Relaxed structures from a DFT study of S on C's site at the C core of the basal 30° Shockley partial in SiC (P63mc)

They can include metastable forms and reference structures, such as a clean host or a free molecule. Learned potentials proposed many of the starting structures, and made any amorphous part.

The defect in the dipole's cell (C447SSi448, charge +2), relaxed in r2SCAN:
896
Lattice="19.1785 -20.1684 -0.681 18.2296 20.1684 0.7312 0 0 12.3107" pbc="T T T"
Si 11.877 0.249 0.049
Si 17.152 0.311 0.035
Si 20.82 -2.199 0.135
C 15.396 -0.33 0.091
C 17.265 -17.957 0.191
Si 20.814 -17.33 0.194
C 20.88 -15.441 0.249
C 20.897 -5.353 0.243
Si 19.106 -4.729 0.23
C 19.052 -2.834 0.161
C 24.431 -2.8 0.187
Si 15.497 -2.223 0.195
Si 26.208 -2.136 0.198
C 15.549 -15.435 0.285
Si 19.102 -14.806 0.26
C 19.138 -12.912 0.291
C 24.495 -12.913 0.314
Si 15.582 -12.289 0.325
Si 20.918 -12.284 0.292
C 15.592 -10.404 0.325
C 20.93 -10.396 0.303
Si 17.367 -9.772 0.303
Si 22.709 -9.757 0.324
C 17.362 -7.879 0.285
C 22.705 -7.859 0.319
Si 15.583 -7.264 0.299
Si 20.917 -7.242 0.285
C 15.563 -5.376 0.272
Si 13.785 -4.762 0.312
Si 24.472 -4.694 0.28
C 13.742 -2.863 0.277
Si 10.273 -2.374 0.326
C 13.804 -12.904 0.364
Si 26.286 -12.298 0.36
C 10.257 -10.392 0.427
C 26.287 -10.402 0.386
Si 12.036 -9.779 0.375
C 12.033 -7.894 0.356
Si 10.253 -7.295 0.416
Si 26.283 -7.208 0.394
C 10.249 -5.415 0.418
C 26.28 -5.299 0.36
Si 28.07 -9.762 0.453
C 28.066 -7.855 0.479
Si 8.477 -4.803 0.492
Si 29.893 -4.697 0.545
C 8.483 -2.903 0.524
Si 8.631 -0.079 0.526
C 31.672 -5.35 0.598
C 29.938 -2.801 0.604
Si 4.986 -2.238 0.645
C 3.213 -2.848 0.662
Si 31.75 -2.191 0.69
C 5.065 -0.334 0.74
C 31.878 -0.297 0.837
Si 3.306 0.307 0.772
Si 35.414 0.321 0.837
Si 30.14 0.344 0.911
C 3.412 2.201 0.87
Si 6.776 2.883 0.919
S 8.862 2.09 1.026
C 30.201 2.242 1.026
Si 33.733 2.845 0.961
C 7.071 4.707 0.993
Si 5.264 5.372 0.963
Si 28.479 2.971 1.143
Si 10.723 5.312 1.127
Si 32.014 5.374 1.07
C 10.691 7.213 1.127
C 28.49 4.827 1.164
Si 26.71 5.419 1.241
C 26.708 7.297 1.232
Si 12.48 7.862 1.21
Si 28.487 7.902 1.172
C 12.465 9.756 1.219
Si 24.926 10.394 1.227
C 24.927 12.279 1.221
Si 12.472 12.927 1.25
C 24.998 2.252 1.317
C 12.506 4.688 1.265
C 23.183 4.753 1.324
Si 16.087 5.354 1.333
Si 21.407 5.372 1.345
C 16.054 7.248 1.287
C 21.384 7.264 1.311
Si 17.833 7.878 1.307
Si 23.155 7.895 1.285
C 17.818 9.766 1.294
C 23.149 9.776 1.266
Si 14.252 10.394 1.264
Si 19.598 10.398 1.293
C 14.252 12.292 1.283
C 19.602 12.292 1.299
Si 17.826 12.915 1.308
Si 23.155 12.899 1.268
C 17.85 14.805 1.338
C 23.169 14.785 1.298
Si 16.078 15.439 1.338
Si 21.403 15.424 1.334
Si 25.074 0.353 1.438
C 14.345 2.191 1.428
C 19.709 2.216 1.431
Si 12.55 2.802 1.36
Si 17.926 2.838 1.431
Si 23.225 2.865 1.373
C 17.869 4.726 1.362
C 16.129 17.334 1.399
Si 17.915 17.962 1.416
C 23.342 -0.297 1.528
Si 19.811 0.32 1.537
C 17.998 19.859 1.494
C 18.061 -0.322 1.578
Si 14.462 0.297 1.605
C 19.924 -17.96 1.72
Si 18.156 -17.328 1.739
C 16.395 -2.846 1.734
C 21.73 -2.822 1.697
Si 18.154 -2.211 1.688
Si 23.502 -2.181 1.691
C 12.659 -0.346 1.7
C 18.211 -15.439 1.794
Si 16.44 -14.805 1.824
Si 21.774 -14.808 1.799
C 21.815 -12.913 1.829
Si 18.247 -12.288 1.835
C 18.259 -10.401 1.84
Si 20.036 -9.765 1.839
C 14.695 -7.882 1.847
C 20.03 -7.871 1.826
Si 18.247 -7.253 1.817
C 18.226 -5.364 1.781
C 23.581 -5.334 1.821
Si 16.444 -4.741 1.793
Si 21.782 -4.717 1.777
C 27.206 -2.721 1.817
Si 12.835 -2.241 1.809
C 16.469 -12.913 1.855
Si 12.922 -12.277 1.914
Si 23.597 -12.282 1.855
C 12.927 -10.398 1.906
C 23.607 -10.392 1.871
Si 14.702 -9.774 1.867
Si 25.391 -9.754 1.916
C 25.387 -7.847 1.921
Si 12.915 -7.273 1.883
Si 23.596 -7.227 1.862
C 12.896 -5.383 1.867
Si 11.118 -4.774 1.944
Si 27.19 -4.652 1.905
C 11.072 -2.84 1.948
Si 9.364 -9.779 1.974
C 9.361 -7.9 1.96
Si 7.588 -7.285 2.02
Si 28.965 -7.22 2.036
C 7.596 -5.402 2.042
C 28.974 -5.317 2.052
Si 5.83 -4.766 2.103
Si 7.647 -2.304 2.128
Si 29.05 -2.158 2.145
Si 32.579 -4.72 2.16
C 5.865 -2.866 2.16
C 32.63 -2.824 2.228
Si 2.339 -2.214 2.214
C 7.816 -0.392 2.19
Si 34.427 -2.201 2.266
C 2.414 -0.316 2.291
Si 0.656 0.317 2.315
Si 5.999 0.271 2.268
Si 27.634 0.55 2.349
C 34.518 -0.306 2.365
Si 32.758 0.33 2.402
Si 4.293 2.826 2.442
C 29.273 -0.293 2.455
C 6.093 2.171 2.456
C 32.842 2.219 2.496
C 4.384 4.716 2.488
Si 31.089 2.861 2.566
C 31.123 4.75 2.615
Si 7.992 5.325 2.576
C 8.008 7.222 2.586
C 27.619 2.369 2.706
C 9.81 4.682 2.651
Si 29.368 5.417 2.695
C 29.376 7.295 2.703
Si 9.795 7.861 2.657
C 9.787 9.757 2.682
Si 11.571 10.399 2.749
Si 25.852 2.917 2.826
C 25.827 4.791 2.799
Si 13.412 5.34 2.811
Si 24.055 5.396 2.846
C 13.378 7.235 2.766
C 24.043 7.282 2.822
Si 15.162 7.872 2.815
Si 20.496 7.884 2.848
Si 25.818 7.901 2.777
C 15.145 9.761 2.809
C 20.486 9.77 2.83
C 25.815 9.776 2.758
Si 16.928 10.397 2.83
Si 22.262 10.399 2.809
C 11.569 12.302 2.774
C 16.931 12.292 2.843
C 22.266 12.288 2.81
Si 15.152 12.918 2.831
Si 20.493 12.911 2.838
C 11.661 2.147 2.937
C 22.357 2.23 2.932
Si 9.953 2.852 2.903
C 15.197 4.715 2.873
C 20.529 4.736 2.896
Si 18.751 5.362 2.893
C 18.722 7.256 2.853
C 15.176 14.809 2.862
C 20.513 14.8 2.869
Si 18.744 15.434 2.887
C 18.791 17.329 2.944
C 26.054 -0.247 2.991
Si 22.448 0.335 3.048
C 17.042 2.206 2.979
Si 15.254 2.828 2.957
Si 20.581 2.848 2.955
C 15.405 -0.333 3.135
C 20.7 -0.311 3.095
Si 17.157 0.31 3.092
C 19.051 -2.834 3.241
Si 20.817 -2.199 3.215
C 17.265 -17.957 3.269
Si 20.817 -17.332 3.274
C 20.882 -15.442 3.328
Si 19.104 -14.807 3.338
C 15.564 -5.376 3.347
C 20.896 -5.353 3.323
Si 19.106 -4.729 3.309
C 13.744 -2.866 3.333
C 24.448 -2.787 3.263
Si 15.498 -2.225 3.26
Si 26.236 -2.116 3.282
Si 11.81 0.242 3.314
C 15.55 -15.434 3.363
C 13.805 -12.904 3.442
C 19.138 -12.913 3.369
C 24.498 -12.921 3.392
Si 15.582 -12.289 3.401
Si 20.919 -12.286 3.37
Si 26.285 -12.299 3.441
C 15.592 -10.404 3.4
C 20.93 -10.397 3.381
Si 17.367 -9.772 3.38
Si 22.71 -9.758 3.403
C 12.034 -7.894 3.433
C 17.362 -7.879 3.361
C 22.704 -7.861 3.397
Si 15.584 -7.264 3.376
Si 20.917 -7.242 3.363
C 26.282 -5.299 3.436
Si 13.787 -4.763 3.384
Si 24.478 -4.688 3.357
C 10.256 -10.39 3.505
C 26.287 -10.402 3.463
Si 12.037 -9.778 3.451
Si 28.07 -9.761 3.531
Si 10.254 -7.295 3.485
Si 26.284 -7.207 3.47
C 10.249 -5.42 3.491
C 28.066 -7.854 3.556
Si 8.477 -4.805 3.585
Si 29.892 -4.698 3.627
C 8.477 -2.925 3.646
Si 10.234 -2.328 3.593
C 31.671 -5.349 3.676
C 3.215 -2.846 3.735
C 29.934 -2.803 3.694
Si 4.989 -2.231 3.719
Si 31.745 -2.186 3.775
C 5.078 -0.329 3.787
Si 3.315 0.307 3.833
Si 8.607 0.25 3.845
C 31.858 -0.293 3.933
Si 35.416 0.321 3.915
Si 30.099 0.353 4.006
C 3.412 2.199 3.955
Si 7.027 2.819 4.037
Si 33.734 2.846 4.038
Si 5.287 5.352 4.046
C 8.815 2.141 4.12
C 30.203 2.24 4.11
C 7.08 4.699 4.079
Si 32.015 5.374 4.147
C 10.228 -0.509 4.155
Si 28.473 2.927 4.23
C 28.485 4.803 4.245
Si 10.73 5.343 4.237
C 10.697 7.231 4.21
C 12.517 4.698 4.346
Si 26.712 5.414 4.319
C 26.709 7.294 4.31
Si 12.485 7.869 4.29
Si 28.486 7.904 4.25
C 12.467 9.76 4.297
C 23.149 9.776 4.343
Si 14.253 10.397 4.342
Si 24.926 10.396 4.304
C 24.928 12.28 4.298
Si 12.472 12.927 4.328
Si 23.156 12.902 4.344
C 24.998 2.261 4.391
Si 23.226 2.866 4.448
C 17.868 4.725 4.441
C 23.183 4.754 4.401
Si 16.086 5.353 4.412
Si 21.408 5.373 4.422
C 16.054 7.247 4.366
C 21.384 7.265 4.388
Si 17.833 7.878 4.385
Si 23.155 7.895 4.362
C 17.818 9.766 4.372
Si 19.598 10.398 4.371
C 14.253 12.294 4.361
C 19.602 12.292 4.377
Si 17.826 12.915 4.386
C 17.85 14.805 4.417
C 23.171 14.789 4.372
Si 16.078 15.439 4.416
Si 21.404 15.426 4.41
Si 25.114 0.37 4.499
C 14.379 2.192 4.509
C 19.706 2.215 4.51
Si 12.59 2.81 4.47
Si 17.924 2.836 4.51
C 16.13 17.333 4.477
Si 17.916 17.962 4.494
C 23.363 -0.289 4.588
Si 19.802 0.32 4.617
C 17.999 19.858 4.573
C 18.043 -0.32 4.658
Si 14.551 0.294 4.672
C 19.926 -17.962 4.799
Si 18.157 -17.33 4.817
C 16.384 -2.842 4.812
C 21.734 -2.819 4.772
Si 18.147 -2.21 4.766
Si 23.507 -2.173 4.763
C 12.856 -0.367 4.761
C 18.212 -15.44 4.871
Si 16.44 -14.805 4.902
Si 21.78 -14.808 4.876
C 16.468 -12.912 4.933
C 21.815 -12.913 4.907
Si 18.247 -12.289 4.913
Si 23.6 -12.288 4.931
C 18.258 -10.401 4.918
C 23.609 -10.395 4.948
Si 14.707 -9.779 4.944
Si 20.035 -9.766 4.917
C 14.706 -7.894 4.925
C 20.029 -7.871 4.903
Si 18.246 -7.253 4.895
Si 23.596 -7.227 4.938
C 12.929 -5.42 4.944
C 18.223 -5.364 4.859
C 23.582 -5.334 4.895
Si 16.439 -4.74 4.872
Si 21.784 -4.715 4.853
C 27.196 -2.731 4.898
Si 12.88 -2.268 4.884
Si 12.923 -12.276 4.991
C 12.928 -10.397 4.984
Si 25.391 -9.754 4.993
C 9.364 -7.893 5.039
C 25.387 -7.846 4.999
Si 12.931 -7.291 4.96
Si 11.157 -4.844 5.016
Si 27.187 -4.655 4.983
C 11.169 -3.01 5.016
Si 9.365 -9.776 5.052
Si 7.587 -7.286 5.099
Si 28.964 -7.221 5.114
C 7.588 -5.409 5.122
C 28.972 -5.321 5.131
Si 5.825 -4.764 5.181
Si 32.581 -4.722 5.237
C 5.841 -2.872 5.238
Si 7.598 -2.261 5.195
Si 29.02 -2.147 5.224
C 32.634 -2.828 5.303
Si 2.346 -2.213 5.292
Si 34.429 -2.201 5.342
C 7.614 -0.357 5.283
C 2.434 -0.316 5.367
C 34.524 -0.307 5.439
Si 0.666 0.316 5.392
Si 5.923 0.299 5.363
C 29.16 -0.262 5.516
Si 32.769 0.331 5.471
C 6.099 2.187 5.523
Si 4.322 2.834 5.512
C 32.845 2.22 5.573
Si 31.093 2.863 5.64
C 4.385 4.72 5.566
Si 8.003 5.322 5.645
Si 9.821 2.753 5.74
C 9.804 4.661 5.714
C 31.125 4.752 5.691
C 8.01 7.226 5.665
Si 9.793 7.866 5.74
C 27.59 2.372 5.779
Si 29.37 5.42 5.764
C 13.379 7.236 5.846
C 29.377 7.296 5.778
C 9.787 9.761 5.761
C 25.816 9.778 5.835
Si 11.571 10.401 5.827
C 10.249 -0.514 5.897
Si 25.837 2.928 5.901
C 25.822 4.798 5.878
Si 13.412 5.34 5.895
Si 24.052 5.4 5.924
C 18.723 7.256 5.93
C 24.042 7.284 5.899
Si 15.162 7.873 5.894
Si 20.497 7.884 5.925
Si 25.818 7.901 5.854
C 15.145 9.762 5.887
C 20.486 9.77 5.908
Si 16.928 10.397 5.908
Si 22.262 10.4 5.887
C 11.569 12.303 5.852
C 16.931 12.292 5.92
C 22.267 12.29 5.887
Si 15.153 12.918 5.909
Si 20.494 12.912 5.916
C 15.177 14.808 5.94
C 20.515 14.801 5.946
C 25.947 -0.285 6.048
C 11.65 2.157 5.974
C 22.362 2.23 6.009
Si 15.257 2.827 6.044
Si 20.584 2.847 6.032
C 15.198 4.716 5.957
C 20.531 4.736 5.973
Si 18.753 5.362 5.971
Si 18.746 15.435 5.964
C 18.794 17.33 6.022
Si 22.46 0.335 6.116
Si 27.589 0.554 6.143
C 17.044 2.206 6.064
C 15.4 -0.331 6.248
C 20.708 -0.311 6.168
Si 11.877 0.26 6.212
Si 17.154 0.311 6.192
C 17.264 -17.958 6.346
Si 20.824 -17.332 6.349
C 19.053 -2.834 6.316
C 24.431 -2.8 6.342
Si 20.82 -2.199 6.29
C 15.549 -15.435 6.441
C 20.884 -15.443 6.404
Si 19.106 -14.808 6.415
C 19.139 -12.913 6.446
Si 20.92 -12.287 6.447
C 17.362 -7.879 6.44
Si 20.917 -7.242 6.44
C 15.564 -5.376 6.428
C 20.897 -5.353 6.399
Si 19.107 -4.729 6.386
Si 24.472 -4.694 6.435
C 13.745 -2.864 6.432
Si 15.498 -2.222 6.351
Si 26.208 -2.136 6.353
C 13.804 -12.904 6.52
C 24.501 -12.926 6.47
Si 15.582 -12.289 6.48
Si 26.286 -12.3 6.517
C 15.592 -10.404 6.48
C 20.931 -10.397 6.458
C 26.287 -10.401 6.541
Si 12.036 -9.778 6.53
Si 17.367 -9.772 6.458
Si 22.71 -9.759 6.48
C 12.033 -7.894 6.511
C 22.705 -7.86 6.474
Si 15.583 -7.263 6.454
Si 26.283 -7.207 6.549
C 26.279 -5.299 6.515
Si 13.786 -4.761 6.467
Si 10.252 -2.325 6.488
C 10.257 -10.392 6.582
Si 28.069 -9.759 6.609
C 28.065 -7.853 6.634
Si 10.253 -7.293 6.571
C 10.249 -5.416 6.573
Si 8.479 -4.794 6.646
Si 29.893 -4.696 6.7
C 8.487 -2.909 6.683
Si 8.669 0.24 6.739
C 31.672 -5.349 6.753
C 3.216 -2.846 6.818
C 29.938 -2.801 6.76
Si 4.991 -2.228 6.801
Si 31.75 -2.191 6.845
C 5.071 -0.329 6.897
Si 3.316 0.309 6.928
C 31.878 -0.297 6.992
Si 35.413 0.321 6.992
C 3.422 2.201 7.027
Si 30.139 0.344 7.066
Si 7.044 2.792 7.094
Si 33.733 2.845 7.116
Si 5.296 5.344 7.12
C 8.845 2.111 7.155
C 30.2 2.242 7.181
C 7.09 4.685 7.152
Si 32.014 5.374 7.225
Si 28.478 2.971 7.298
C 28.49 4.827 7.319
Si 10.711 5.313 7.288
C 10.693 7.219 7.285
Si 28.487 7.902 7.328
C 12.505 4.689 7.423
Si 26.71 5.419 7.397
C 16.056 7.249 7.444
C 26.708 7.297 7.387
Si 12.479 7.865 7.367
Si 23.155 7.894 7.44
C 12.466 9.759 7.375
C 17.819 9.767 7.449
C 23.149 9.775 7.421
Si 14.252 10.396 7.42
Si 19.598 10.399 7.448
Si 24.926 10.394 7.382
C 14.253 12.293 7.439
C 24.927 12.277 7.376
Si 12.472 12.927 7.405
Si 23.156 12.903 7.423
C 24.998 2.252 7.472
Si 12.543 2.794 7.522
Si 23.225 2.864 7.529
C 17.871 4.727 7.518
C 23.183 4.752 7.479
Si 16.09 5.355 7.489
Si 21.408 5.372 7.5
C 21.384 7.264 7.466
Si 17.834 7.879 7.463
C 19.602 12.292 7.454
Si 17.826 12.915 7.464
C 17.85 14.805 7.494
C 23.171 14.789 7.453
Si 16.078 15.439 7.494
Si 21.405 15.426 7.49
Si 25.074 0.353 7.594
C 14.348 2.19 7.587
C 19.711 2.215 7.587
Si 17.93 2.838 7.587
C 16.128 17.334 7.555
Si 17.915 17.962 7.571
C 17.997 19.858 7.648
C 18.062 -0.322 7.734
C 23.342 -0.297 7.683
Si 19.812 0.32 7.693
Si 18.155 -2.211 7.843
Si 23.502 -2.181 7.846
Si 14.463 0.297 7.761
C 19.923 -17.96 7.872
Si 18.156 -17.328 7.892
C 18.211 -15.44 7.948
C 18.227 -5.365 7.937
Si 16.445 -4.742 7.948
Si 21.782 -4.717 7.932
C 16.396 -2.847 7.889
C 21.73 -2.822 7.852
C 12.667 -0.354 7.854
Si 16.44 -14.805 7.979
Si 21.783 -14.812 7.951
C 16.469 -12.913 8.01
C 21.817 -12.916 7.984
Si 18.247 -12.289 7.989
Si 23.6 -12.288 8.005
C 18.259 -10.401 7.995
C 23.608 -10.395 8.025
Si 14.702 -9.774 8.022
Si 20.036 -9.766 7.994
C 14.695 -7.882 8.002
C 20.03 -7.871 7.981
Si 12.915 -7.272 8.038
Si 18.248 -7.253 7.972
Si 23.596 -7.227 8.017
C 12.896 -5.382 8.021
C 23.581 -5.334 7.976
C 27.205 -2.721 7.973
Si 12.835 -2.242 7.962
Si 12.922 -12.277 8.069
C 12.927 -10.399 8.061
Si 9.364 -9.78 8.129
Si 25.39 -9.755 8.07
C 9.361 -7.902 8.114
C 25.387 -7.847 8.077
Si 11.117 -4.77 8.094
Si 27.19 -4.652 8.06
C 11.07 -2.837 8.099
Si 7.588 -7.286 8.173
Si 28.965 -7.219 8.191
C 7.595 -5.406 8.194
C 28.974 -5.317 8.208
Si 5.834 -4.759 8.256
Si 32.579 -4.72 8.316
C 5.873 -2.859 8.313
Si 7.66 -2.272 8.26
Si 29.05 -2.158 8.3
C 7.825 -0.372 8.337
C 32.629 -2.824 8.383
Si 2.338 -2.213 8.366
Si 34.427 -2.201 8.421
C 2.413 -0.316 8.442
Si 6.017 0.281 8.424
C 34.517 -0.306 8.52
Si 0.656 0.317 8.467
Si 27.634 0.55 8.504
C 29.273 -0.293 8.611
Si 32.757 0.33 8.557
C 6.123 2.171 8.599
Si 4.332 2.822 8.58
C 4.391 4.712 8.642
C 32.842 2.219 8.651
Si 31.089 2.861 8.722
Si 8 5.32 8.711
C 8.008 7.224 8.742
Si 9.788 2.733 8.752
C 9.794 4.649 8.783
C 31.123 4.75 8.77
Si 29.368 5.417 8.85
Si 9.792 7.863 8.809
C 9.787 9.76 8.837
C 27.619 2.369 8.861
C 13.38 7.236 8.921
C 29.376 7.295 8.859
Si 25.818 7.9 8.932
C 25.815 9.776 8.913
Si 11.571 10.4 8.904
C 11.569 12.303 8.929
Si 25.852 2.917 8.981
C 15.199 4.715 9.028
C 25.827 4.791 8.954
Si 13.412 5.34 8.959
Si 18.752 5.363 9.049
Si 24.055 5.396 9.001
C 18.723 7.256 9.008
C 24.043 7.281 8.977
Si 15.162 7.873 8.97
Si 20.497 7.884 9.003
C 15.145 9.762 8.965
C 20.486 9.77 8.985
Si 16.928 10.397 8.986
Si 22.262 10.399 8.964
C 16.931 12.292 8.998
C 22.266 12.288 8.964
Si 15.152 12.918 8.987
Si 20.493 12.912 8.993
C 15.176 14.809 9.018
C 20.513 14.8 9.023
Si 18.744 15.434 9.041
C 26.054 -0.247 9.147
C 11.609 2.136 9.063
C 17.045 2.206 9.135
C 22.358 2.23 9.088
Si 15.258 2.827 9.108
Si 20.582 2.848 9.111
C 20.53 4.736 9.052
C 18.79 17.329 9.099
Si 17.158 0.309 9.248
Si 22.449 0.335 9.204
C 15.407 -0.336 9.291
C 20.701 -0.311 9.251
C 17.265 -17.957 9.423
Si 20.816 -17.331 9.421
C 19.051 -2.834 9.397
C 24.448 -2.787 9.418
Si 15.499 -2.227 9.414
Si 20.817 -2.199 9.371
Si 26.236 -2.116 9.437
C 15.55 -15.434 9.518
C 20.881 -15.442 9.48
Si 19.104 -14.807 9.491
C 19.138 -12.913 9.523
C 24.498 -12.922 9.548
Si 20.919 -12.286 9.523
C 20.93 -10.397 9.536
Si 17.368 -9.772 9.534
C 17.363 -7.88 9.516
Si 15.584 -7.264 9.531
Si 20.917 -7.242 9.518
C 15.565 -5.377 9.502
C 20.896 -5.353 9.478
Si 13.788 -4.765 9.538
Si 19.106 -4.729 9.465
Si 24.478 -4.688 9.512
C 13.747 -2.87 9.486
Si 11.803 0.245 9.451
C 13.805 -12.904 9.597
Si 15.582 -12.289 9.556
Si 26.285 -12.3 9.591
C 15.592 -10.404 9.555
C 26.287 -10.402 9.619
Si 12.037 -9.779 9.606
Si 22.71 -9.758 9.556
C 12.034 -7.896 9.588
C 22.704 -7.861 9.552
Si 10.254 -7.298 9.637
Si 26.284 -7.207 9.625
C 10.248 -5.425 9.642
C 26.282 -5.299 9.591
C 10.256 -10.39 9.66
Si 28.069 -9.761 9.686
C 28.066 -7.854 9.711
Si 8.477 -4.811 9.73
Si 10.233 -2.339 9.738
C 31.671 -5.349 9.831
Si 29.892 -4.698 9.783
C 8.476 -2.934 9.784
C 29.934 -2.803 9.85
C 3.213 -2.847 9.888
Si 4.985 -2.232 9.865
Si 31.745 -2.186 9.93
C 5.07 -0.33 9.937
Si 8.6 0.242 9.967
Si 3.31 0.307 9.981
C 31.858 -0.293 10.088
Si 35.416 0.321 10.069
C 3.411 2.199 10.092
Si 30.099 0.353 10.161
C 8.813 2.133 10.223
Si 7.025 2.814 10.163
Si 33.733 2.846 10.193
C 7.079 4.695 10.228
Si 5.288 5.351 10.194
C 10.22 -0.526 10.307
C 30.203 2.24 10.265
Si 10.719 5.329 10.337
Si 32.015 5.374 10.302
Si 28.473 2.927 10.385
C 28.485 4.803 10.4
C 10.695 7.224 10.356
Si 12.482 7.865 10.442
Si 28.486 7.904 10.406
C 24.998 2.261 10.546
C 12.511 4.692 10.489
Si 26.712 5.414 10.475
C 16.054 7.247 10.521
C 21.384 7.265 10.544
C 26.709 7.294 10.465
Si 17.833 7.878 10.54
Si 23.155 7.895 10.517
C 12.466 9.758 10.452
C 17.818 9.766 10.527
C 23.149 9.776 10.498
Si 14.252 10.395 10.497
Si 19.598 10.398 10.526
Si 24.926 10.395 10.459
C 14.253 12.293 10.516
C 19.602 12.292 10.532
C 24.928 12.28 10.452
Si 12.472 12.927 10.483
Si 17.826 12.915 10.542
Si 23.156 12.901 10.497
C 23.17 14.787 10.523
Si 12.58 2.801 10.569
Si 23.226 2.866 10.604
C 17.868 4.725 10.596
C 23.183 4.754 10.556
Si 16.086 5.353 10.566
Si 21.408 5.373 10.577
C 17.85 14.805 10.572
Si 16.078 15.438 10.572
Si 21.403 15.425 10.564
C 16.129 17.333 10.632
Si 17.916 17.962 10.648
C 23.363 -0.289 10.744
Si 25.114 0.37 10.654
C 14.373 2.189 10.653
C 19.707 2.215 10.665
Si 17.924 2.836 10.665
C 17.999 19.858 10.727
C 18.043 -0.32 10.814
Si 14.547 0.292 10.822
Si 19.802 0.32 10.773
C 21.734 -2.82 10.927
Si 18.147 -2.21 10.922
Si 23.507 -2.173 10.919
C 12.849 -0.371 10.909
C 19.926 -17.961 10.95
Si 18.156 -17.329 10.971
C 18.211 -15.44 11.026
Si 21.771 -14.804 11.028
C 18.223 -5.364 11.015
Si 16.439 -4.74 11.027
Si 21.784 -4.715 11.008
C 16.384 -2.843 10.968
Si 12.884 -2.273 11.033
Si 16.44 -14.805 11.057
C 16.468 -12.912 11.088
C 21.813 -12.911 11.061
Si 12.923 -12.276 11.146
Si 18.247 -12.288 11.067
Si 23.596 -12.282 11.081
C 12.928 -10.397 11.139
C 18.258 -10.401 11.073
C 23.608 -10.392 11.103
Si 14.707 -9.78 11.1
Si 20.035 -9.766 11.072
Si 25.391 -9.754 11.148
C 14.707 -7.896 11.08
C 20.029 -7.871 11.059
Si 12.933 -7.294 11.115
Si 18.246 -7.253 11.05
Si 23.596 -7.227 11.093
C 12.932 -5.424 11.099
C 23.582 -5.334 11.05
Si 27.187 -4.656 11.139
C 27.196 -2.731 11.054
Si 9.365 -9.776 11.207
C 9.364 -7.893 11.194
C 25.387 -7.846 11.154
Si 11.159 -4.858 11.165
C 11.175 -3.026 11.159
Si 7.587 -7.288 11.254
Si 28.964 -7.221 11.269
C 7.587 -5.408 11.276
C 28.972 -5.321 11.286
Si 5.818 -4.775 11.334
Si 7.582 -2.31 11.318
Si 32.581 -4.722 11.393
C 5.828 -2.885 11.39
Si 2.345 -2.214 11.445
Si 29.02 -2.147 11.379
C 7.581 -0.401 11.392
C 32.634 -2.828 11.459
Si 34.429 -2.201 11.498
C 2.431 -0.315 11.52
Si 0.663 0.316 11.546
Si 5.898 0.282 11.51
C 34.524 -0.306 11.595
Si 32.769 0.331 11.626
Si 4.281 2.837 11.646
Si 9.935 2.811 11.635
C 29.16 -0.263 11.672
C 6.066 2.183 11.655
C 32.846 2.221 11.728
C 4.378 4.723 11.718
Si 31.093 2.863 11.796
C 9.806 4.668 11.849
C 31.125 4.751 11.847
Si 7.994 5.323 11.776
C 8.009 7.221 11.82
C 27.59 2.373 11.934
Si 29.37 5.42 11.919
C 29.377 7.296 11.933
Si 9.794 7.859 11.888
C 9.787 9.757 11.915
C 10.26 -0.555 12.024
C 25.822 4.798 12.034
Si 13.409 5.336 12.038
C 13.377 7.233 11.999
Si 15.161 7.871 12.048
Si 25.818 7.901 12.009
C 15.144 9.761 12.042
C 25.816 9.778 11.99
Si 11.571 10.399 11.981
Si 22.262 10.399 12.042
C 11.568 12.301 12.007
C 22.267 12.29 12.042
C 11.66 2.152 12.107
Si 25.837 2.928 12.056
C 15.195 4.714 12.108
C 20.53 4.736 12.129
Si 18.752 5.362 12.126
Si 24.052 5.4 12.079
C 18.723 7.256 12.086
C 24.042 7.284 12.055
Si 20.497 7.884 12.081
C 20.486 9.77 12.063
Si 16.928 10.396 12.063
C 16.931 12.291 12.076
Si 15.153 12.917 12.065
Si 20.494 12.912 12.071
C 15.177 14.808 12.095
C 20.515 14.801 12.101
Si 18.745 15.434 12.119
C 25.947 -0.285 12.203
C 17.039 2.206 12.217
C 22.361 2.23 12.164
Si 15.251 2.826 12.191
Si 20.583 2.847 12.188
C 18.794 17.33 12.177
C 20.708 -0.311 12.323
Si 22.46 0.335 12.271
Si 27.589 0.554 12.298
